Relaxed crystal structures

Zn2TiTe4 (P4/mmm), relaxed in r2SCAN+rVV10:
{"group": "P4/mmm", "cell": {"a": 3.835, "c": 12.409}, "sites": [["Zn", "2g", 0, 0, 0.2881], ["Ti", "1c", 0.5, 0.5, 0], ["Te", "1a", 0, 0, 0], ["Te", "1b", 0, 0, 0.5], ["Te", "2h", 0.5, 0.5, 0.2298]]}

Zn2TiTe4 (P-3m1), relaxed in r2SCAN+rVV10:
{"group": "P-3m1", "cell": {"a": 4.049, "c": 14.056}, "sites": [["Ti", "1a", 0, 0, 0], ["Te", "2d", "1/3", "2/3", 0.1123], ["Zn", "2d", "1/3", "2/3", 0.303], ["Te", "2d", "2/3", "1/3", 0.378]]}

Zn2TiTe4 (Pnnm), relaxed in r2SCAN+rVV10:
{"group": "Pnnm", "cell": {"a": 6.184, "b": 15.214, "c": 4.086}, "sites": [["Ti", "2a", 0, 0, 0], ["Te", "4g", 0.7891, 0.168, 0], ["Te", "4g", 0.2626, 0.0566, 0.5], ["Zn", "4g", 0.532, 0.1921, 0.5]]}

Zn2TiTe4 (I-4), relaxed in r2SCAN+rVV10:
{"group": "I-4", "cell": {"a": 5.996, "c": 11.906}, "sites": [["Ti", "2a", 0, 0, 0], ["Zn", "2b", 0, 0, 0.5], ["Zn", "2c", 0, 0.5, 0.25], ["Te", "8g", 0.2608, 0.2346, 0.1311]]}

Zn2TiTe4 (Pnnm), relaxed in r2SCAN+rVV10:
{"group": "Pnnm", "cell": {"a": 6.29, "b": 75.542, "c": 4.083}, "sites": [["Ti", "2a", 0, 0, 0], ["Ti", "4g", -0.0074, 0.0431, 0.5], ["Ti", "4g", 0.0122, 0.0859, 0], ["Te", "4g", 0.2561, 0.014, 0.5], ["Te", "4g", 0.2543, 0.0562, 0], ["Te", "4g", 0.2542, 0.099, 0.5], ["Te", "4g", 0.7365, 0.0291, 0], ["Te", "4g", 0.7433, 0.0736, 0.5], ["Te", "4g", 0.788, 0.1203, 0], ["Zn", "4g", 0.5376, 0.1247, 0.5], ["Te", "4g", 0.2811, 0.1517, 0.5], ["Zn", "4g", 0.0223, 0.1493, 0], ["Te", "4g", 0.7838, 0.1784, 0], ["Zn", "4g", 0.5259, 0.1798, 0.5], ["Te", "4g", 0.282, 0.2079, 0.5], ["Zn", "4g", 0.0237, 0.2069, 0], ["Te", "4g", 0.7828, 0.2355, 0], ["Zn", "4g", 0.5245, 0.2362, 0.5]]}

Zn2TiTe4 (P2), relaxed in r2SCAN+rVV10:
{"group": "P2", "cell": {"a": 6.39, "b": 53.226, "c": 6.249, "beta": 89.5}, "sites": [["Ti", "1b", 0, 0.998, 0.5], ["Ti", "1c", 0.5, 0.041, 0], ["Ti", "1a", 0, 0.0757, 0], ["Ti", "1c", 0.5, 0.1116, 0], ["Ti", "1a", 0, 0.1481, 0], ["Ti", "1c", 0.5, 0.1848, 0], ["Ti", "1a", 0, 0.2206, 0], ["Ti", "1c", 0.5, 0.2577, 0], ["Ti", "1a", 0, 0.2931, 0], ["Ti", "1c", 0.5, 0.3302, 0], ["Ti", "1a", 0, 0.3653, 0], ["Te", "2e", 0.3335, 0.0053, 0.2629], ["Te", "2e", 0.8407, 0.0379, 0.2504], ["Te", "2e", 0.3305, 0.076, 0.272], ["Te", "2e", 0.8336, 0.1122, 0.2678], ["Te", "2e", 0.3348, 0.1482, 0.2661], ["Te", "2e", 0.8347, 0.1848, 0.2681], ["Te", "2e", 0.3348, 0.2208, 0.267], ["Te", "2e", 0.8351, 0.2575, 0.2679], ["Te", "2e", 0.3338, 0.2932, 0.2676], ["Te", "2e", 0.8304, 0.3306, 0.2684], ["Te", "2e", 0.3158, 0.3646, 0.2624], ["Zn", "1d", 0.5, 0.3984, 0.5], ["Te", "2e", 0.7839, 0.4115, 0.2261], ["Zn", "1c", 0.5, 0.4378, 0], ["Zn", "1b", 0, 0.4395, 0.5], ["Te", "2e", 0.2569, 0.4663, 0.2529], ["Zn", "1a", 0, 0.4925, 0], ["Zn", "1d", 0.5, 0.4941, 0.5], ["Te", "2e", 0.7525, 0.5208, 0.2484], ["Zn", "1c", 0.5, 0.5478, 0], ["Zn", "1b", 0, 0.5479, 0.5], ["Te", "2e", 0.2507, 0.5753, 0.2503], ["Zn", "1a", 0, 0.6023, 0], ["Zn", "1d", 0.5, 0.6024, 0.5], ["Te", "2e", 0.7503, 0.6298, 0.2499], ["Zn", "1c", 0.5, 0.6568, 0], ["Zn", "1b", 0, 0.6569, 0.5], ["Te", "2e", 0.2501, 0.6843, 0.25], ["Zn", "1a", 0, 0.7113, 0], ["Zn", "1d", 0.5, 0.7114, 0.5], ["Te", "2e", 0.7503, 0.7388, 0.2501], ["Zn", "1c", 0.5, 0.7658, 0], ["Zn", "1b", 0, 0.7659, 0.5], ["Te", "2e", 0.2507, 0.7933, 0.2498], ["Zn", "1a", 0, 0.8202, 0], ["Zn", "1d", 0.5, 0.8204, 0.5], ["Te", "2e", 0.7525, 0.8478, 0.2513], ["Zn", "1c", 0.5, 0.8741, 0], ["Zn", "1b", 0, 0.8756, 0.5], ["Te", "2e", 0.2573, 0.9023, 0.248], ["Zn", "1a", 0, 0.9283, 0], ["Zn", "1d", 0.5, 0.9305, 0.5], ["Te", "2e", 0.7821, 0.9569, 0.2683], ["Zn", "1c", 0.5, 0.9726, 0]]}

Zn2TiTe4 (P3), relaxed in r2SCAN+rVV10:
{"group": "P3", "cell": {"a": 7.543, "c": 44.884}, "sites": [["Te", "1b", "1/3", "2/3", 0], ["Te", "3d", 0.8329, 0.1673, 0.0009], ["Ti", "1c", "2/3", "1/3", 0.0392], ["Ti", "3d", 0.1669, 0.8331, 0.0388], ["Te", "1a", 0, 0, 0.0764], ["Te", "3d", 0.4997, -0.0007, 0.0767], ["Te", "1b", "1/3", "2/3", 0.148], ["Te", "3d", 0.8339, 0.166, 0.1493], ["Ti", "1c", "2/3", "1/3", 0.1869], ["Ti", "3d", 0.1709, 0.8286, 0.1867], ["Te", "1a", 0, 0, 0.2234], ["Te", "3d", 0.5003, 0.0006, 0.2252], ["Zn", "1a", 0, 0, 0.2819], ["Te", "1b", "1/3", "2/3", 0.3015], ["Te", "3d", 0.8188, 0.179, 0.3019], ["Ti", "3d", 0.4921, -0.0106, 0.3404], ["Te", "1c", "2/3", "1/3", 0.3741], ["Te", "3d", 0.1703, 0.3197, 0.3773], ["Zn", "3d", 0.3151, 0.3375, 0.4332], ["Te", "1a", 0, 0, 0.4556], ["Te", "1b", "1/3", "2/3", 0.4565], ["Te", "1c", "2/3", "1/3", 0.45], ["Zn", "1a", 0, 0, 0.5136], ["Zn", "1b", "1/3", "2/3", 0.5145], ["Zn", "1c", "2/3", "1/3", 0.5091], ["Te", "3d", 0.3371, 0.0045, 0.5318], ["Zn", "3d", 0.3357, 0.0028, 0.5901], ["Te", "3d", 0.3319, 0.3336, 0.6095], ["Zn", "3d", 0.333, 0.3334, 0.6677], ["Te", "1a", 0, 0, 0.6872], ["Te", "1b", "1/3", "2/3", 0.6872], ["Te", "1c", "2/3", "1/3", 0.687], ["Zn", "1a", 0, 0, 0.7454], ["Zn", "1b", "1/3", "2/3", 0.7454], ["Zn", "1c", "2/3", "1/3", 0.7452], ["Te", "3d", 0.3335, -0.0001, 0.7647], ["Zn", "3d", 0.3335, 0.0066, 0.8229], ["Te", "3d", 0.3331, 0.3374, 0.8427], ["Zn", "3d", 0.3331, 0.231, 0.8979], ["Te", "1a", 0, 0, 0.9265], ["Te", "1c", "2/3", "1/3", 0.9264]]}

Zn2TiTe4 (P3), no spin, relaxed in r2SCAN+rVV10:
{"group": "P3", "cell": {"a": 7.481, "c": 17.786}, "sites": [["Te", "1b", "1/3", "2/3", 0], ["Te", "3d", 0.8331, 0.1663, 0.0016], ["Ti", "1c", "2/3", "1/3", 0.0982], ["Ti", "3d", 0.169, 0.835, 0.0981], ["Te", "1a", 0, 0, 0.1961], ["Te", "3d", 0.5018, -0.0006, 0.1944], ["Zn", "1a", 0, 0, 0.3798], ["Zn", "1c", "2/3", "1/3", 0.3905], ["Te", "3d", 0.3325, 0.9774, 0.3964], ["Zn", "3d", 0.3304, 0.0066, 0.5413], ["Te", "3d", 0.3346, 0.3387, 0.5957], ["Zn", "3d", 0.3335, 0.2323, 0.7326], ["Te", "1a", 0, 0, 0.8073], ["Te", "1c", "2/3", "1/3", 0.8074]]}

Zn2TiTe4 (Cm), relaxed in r2SCAN+rVV10:
{"group": "Cm", "cell": {"a": 165.82, "b": 4.079, "c": 6.302, "beta": 90.29}, "sites": [["Ti", "2a", 0, 0, 0], ["Ti", "2a", 0.0199, 0.5, 0.0183], ["Ti", "2a", 0.0395, 0, 0.0068], ["Ti", "2a", 0.059, 0.5, -0.0066], ["Ti", "2a", 0.0785, 0, -0.0203], ["Ti", "2a", 0.098, 0.5, -0.0341], ["Ti", "2a", 0.1175, 0, -0.0478], ["Ti", "2a", 0.137, 0.5, -0.0614], ["Ti", "2a", 0.1565, 0, -0.0739], ["Ti", "2a", 0.1762, 0.5, -0.0792], ["Ti", "2a", 0.1957, 0, -0.0563], ["Te", "2a", 0.0062, 0.5, 0.2637], ["Te", "2a", 0.0263, 0, 0.2724], ["Te", "2a", 0.046, 0.5, 0.2618], ["Te", "2a", 0.0655, 0, 0.2482], ["Te", "2a", 0.085, 0.5, 0.2344], ["Te", "2a", 0.1045, 0, 0.2206], ["Te", "2a", 0.124, 0.5, 0.2068], ["Te", "2a", 0.1436, 0, 0.1936], ["Te", "2a", 0.163, 0.5, 0.1826], ["Te", "2a", 0.1822, 0, 0.1831], ["Te", "2a", 0.2017, 0.5, 0.1856], ["Te", "2a", 0.9944, 0.5, 0.7403], ["Te", "2a", 0.0135, 0, 0.7583], ["Te", "2a", 0.0329, 0.5, 0.7513], ["Te", "2a", 0.0524, 0, 0.7387], ["Te", "2a", 0.0719, 0.5, 0.725], ["Te", "2a", 0.0915, 0, 0.7112], ["Te", "2a", 0.111, 0.5, 0.6975], ["Te", "2a", 0.1305, 0, 0.6838], ["Te", "2a", 0.1501, 0.5, 0.6713], ["Te", "2a", 0.1698, 0, 0.6645], ["Te", "2a", 0.1901, 0.5, 0.6741], ["Te", "2a", 0.2114, 0, 0.7214], ["Zn", "2a", 0.2134, 0.5, 0.4711], ["Te", "2a", 0.2257, 0.5, 0.2164], ["Zn", "2a", 0.2246, 0, -0.0426], ["Te", "2a", 0.2379, 0, 0.7207], ["Zn", "2a", 0.2385, 0.5, 0.4628], ["Te", "2a", 0.2512, 0.5, 0.2206], ["Zn", "2a", 0.2509, 0, -0.038], ["Te", "2a", 0.2639, 0, 0.7233], ["Zn", "2a", 0.2641, 0.5, 0.4649], ["Te", "2a", 0.277, 0.5, 0.2244], ["Zn", "2a", 0.2769, 0, -0.0342], ["Te", "2a", 0.2898, 0, 0.7264], ["Zn", "2a", 0.2899, 0.5, 0.4679], ["Te", "2a", 0.3028, 0.5, 0.2279], ["Zn", "2a", 0.3027, 0, -0.0306], ["Te", "2a", 0.3157, 0, 0.7297], ["Zn", "2a", 0.3157, 0.5, 0.4712], ["Te", "2a", 0.3286, 0.5, 0.2313], ["Zn", "2a", 0.3286, 0, 0.9728], ["Te", "2a", 0.3415, 0, 0.733], ["Zn", "2a", 0.3416, 0.5, 0.4746], ["Te", "2a", 0.3545, 0.5, 0.2347], ["Zn", "2a", 0.3545, 0, 0.9763], ["Te", "2a", 0.3674, 0, 0.7364], ["Zn", "2a", 0.3674, 0.5, 0.478], ["Te", "2a", 0.3803, 0.5, 0.2382], ["Zn", "2a", 0.3803, 0, 0.9798], ["Te", "2a", 0.3932, 0, 0.7399], ["Zn", "2a", 0.3933, 0.5, 0.4814], ["Te", "2a", 0.4062, 0.5, 0.2418], ["Zn", "2a", 0.4061, 0, 0.9833], ["Te", "2a", 0.419, 0, 0.7432], ["Zn", "2a", 0.4192, 0.5, 0.4847], ["Te", "2a", 0.4321, 0.5, 0.2455], ["Zn", "2a", 0.4319, 0, 0.9871], ["Te", "2a", 0.4448, 0, 0.7464], ["Zn", "2a", 0.4451, 0.5, 0.4879], ["Te", "2a", 0.4581, 0.5, 0.2495], ["Zn", "2a", 0.4576, 0, 0.991], ["Te", "2a", 0.4705, 0, 0.7516], ["Zn", "2a", 0.4712, 0.5, 0.4944], ["Te", "2a", 0.4848, 0.5, 0.2698], ["Zn", "2a", 0.4826, 0, 1.0176]]}

Zn2TiTe4 (Pnnm), no spin, relaxed in r2SCAN+rVV10:
{"group": "Pnnm", "cell": {"a": 6.31, "b": 75.509, "c": 4.068}, "sites": [["Ti", "2a", 0, 0, 0], ["Ti", "4g", 0.986, 0.0428, 0.5], ["Ti", "4g", 0.0016, 0.0864, 0], ["Te", "4g", 0.2551, 0.0143, 0.5], ["Te", "4g", 0.2458, 0.0568, 0], ["Te", "4g", 0.26, 0.0988, 0.5], ["Te", "4g", 0.7325, 0.0288, 0], ["Te", "4g", 0.7381, 0.0728, 0.5], ["Te", "4g", 0.7292, 0.1199, 0], ["Zn", "4g", 0.981, 0.1247, 0.5], ["Te", "4g", 0.2454, 0.1514, 0.5], ["Zn", "4g", 0.5033, 0.1498, 0], ["Te", "4g", 0.7459, 0.1784, 0], ["Zn", "4g", 0.0048, 0.1797, 0.5], ["Te", "4g", 0.247, 0.2078, 0.5], ["Zn", "4g", 0.5059, 0.2069, 0], ["Te", "4g", 0.7464, 0.2355, 0], ["Zn", "4g", 0.0053, 0.2362, 0.5]]}

Zn2TiTe4 (Pm), relaxed in r2SCAN+rVV10:
{"group": "Pm", "cell": {"a": 6.333, "b": 4.075, "c": 76.935, "beta": 91.63}, "sites": [["Ti", "1a", 0, 0, 0], ["Ti", "1b", 0.501, 0.5, -0.0004], ["Ti", "1a", 0.0709, 0, 0.0844], ["Ti", "1b", 0.5708, 0.5, 0.0844], ["Ti", "1a", 0.142, 0, 0.1688], ["Ti", "1b", 0.642, 0.5, 0.1688], ["Ti", "1a", 0.2132, 0, 0.2531], ["Ti", "1b", 0.7132, 0.5, 0.2532], ["Ti", "1a", 0.2836, 0, 0.3379], ["Ti", "1b", 0.7833, 0.5, 0.3376], ["Te", "1a", 0.3509, 0, 0.0213], ["Te", "1b", 0.8484, 0.5, 0.0215], ["Te", "1a", 0.6511, 0, 0.9778], ["Te", "1b", 0.1475, 0.5, 0.9784], ["Te", "1a", 0.421, 0, 0.1061], ["Te", "1b", 0.9211, 0.5, 0.1061], ["Te", "1a", 0.7202, 0, 0.0628], ["Te", "1b", 0.2204, 0.5, 0.0628], ["Te", "1a", 0.4924, 0, 0.1904], ["Te", "1b", 0.9924, 0.5, 0.1904], ["Te", "1a", 0.7916, 0, 0.1472], ["Te", "1b", 0.2916, 0.5, 0.1472], ["Te", "1a", 0.5636, 0, 0.2748], ["Te", "1b", 1.0638, 0.5, 0.2747], ["Te", "1a", 0.8629, 0, 0.2315], ["Te", "1b", 0.363, 0.5, 0.2315], ["Te", "1a", 0.6366, 0, 0.3592], ["Te", "1b", 1.1328, 0.5, 0.3598], ["Te", "1a", 0.9356, 0, 0.316], ["Te", "1b", 0.4331, 0.5, 0.3162], ["Te", "1b", 0.5375, 0.5, 0.4021], ["Zn", "1a", 0.3291, 0, 0.4115], ["Te", "1a", 0.0232, 0, 0.4326], ["Zn", "1b", 0.7628, 0.5, 0.431], ["Te", "1b", 0.5381, 0.5, 0.4597], ["Zn", "1a", 0.2789, 0, 0.4604], ["Te", "1a", 0.0463, 0, 0.488], ["Zn", "1b", 0.7878, 0.5, 0.4876], ["Te", "1b", 0.5566, 0.5, 0.5156], ["Zn", "1a", 0.2986, 0, 0.5158], ["Te", "1a", 0.066, 0, 0.5435], ["Zn", "1b", 0.8077, 0.5, 0.5434], ["Te", "1b", 0.5758, 0.5, 0.5712], ["Zn", "1a", 0.3176, 0, 0.5713], ["Te", "1a", 0.0854, 0, 0.5991], ["Zn", "1b", 0.8271, 0.5, 0.5991], ["Te", "1b", 0.595, 0.5, 0.6269], ["Zn", "1a", 0.3369, 0, 0.6269], ["Te", "1a", 0.1047, 0, 0.6547], ["Zn", "1b", 0.8465, 0.5, 0.6547], ["Te", "1b", 0.6143, 0.5, 0.6825], ["Zn", "1a", 0.3562, 0, 0.6825], ["Te", "1a", 0.124, 0, 0.7103], ["Zn", "1b", 0.8658, 0.5, 0.7103], ["Te", "1b", 0.6336, 0.5, 0.7381], ["Zn", "1a", 0.3754, 0, 0.7382], ["Te", "1a", 0.1434, 0, 0.766], ["Zn", "1b", -0.1148, 0.5, 0.7659], ["Te", "1b", 0.6528, 0.5, 0.7937], ["Zn", "1a", 0.3947, 0, 0.7938], ["Te", "1a", 0.1628, 0, 0.8217], ["Zn", "1b", -0.0953, 0.5, 0.8214], ["Te", "1b", 0.6717, 0.5, 0.8492], ["Zn", "1a", 0.4134, 0, 0.8496], ["Te", "1a", 0.1831, 0, 0.8775], ["Zn", "1b", -0.0766, 0.5, 0.8768], ["Te", "1b", 0.687, 0.5, 0.9046], ["Zn", "1a", 0.4273, 0, 0.9062], ["Te", "1a", 0.2225, 0, 0.9352], ["Zn", "1b", 0.008, 0.5, 0.9257]]}

Zn2TiTe4 (P21/m), relaxed in r2SCAN+rVV10:
{"group": "P2_1/m", "cell": {"a": 6.294, "b": 4.081, "c": 45.362, "beta": 90.16}, "sites": [["Zn", "2e", 0.0333, 0.25, 0.2125], ["Zn", "2e", 0.0376, 0.25, 0.3076], ["Zn", "2e", 0.0507, 0.25, 0.4], ["Zn", "2e", 0.4527, 0.25, 0.828], ["Zn", "2e", 0.4632, 0.25, 0.7358], ["Zn", "2e", 0.4636, 0.25, 0.6407], ["Ti", "2e", 0.0001, 0.25, 0.9639], ["Ti", "2e", 0.0216, 0.25, 0.1073], ["Ti", "2e", 0.4728, 0.25, 0.5355], ["Te", "2e", 0.2533, 0.25, 0.4833], ["Te", "2e", 0.2483, 0.25, 0.9132], ["Te", "2e", 0.2619, 0.25, 0.0578], ["Te", "2e", 0.6979, 0.25, 0.5927], ["Te", "2e", 0.7047, 0.25, 0.6888], ["Te", "2e", 0.7082, 0.25, 0.7829], ["Te", "2e", 0.7375, 0.25, 0.8707], ["Te", "2e", 0.7422, 0.25, 0.0129], ["Te", "2e", 0.7698, 0.25, 0.4431], ["Te", "2e", 0.7944, 0.25, 0.2607], ["Te", "2e", 0.7946, 0.25, 0.3548], ["Te", "2e", 0.797, 0.25, 0.1645]]}
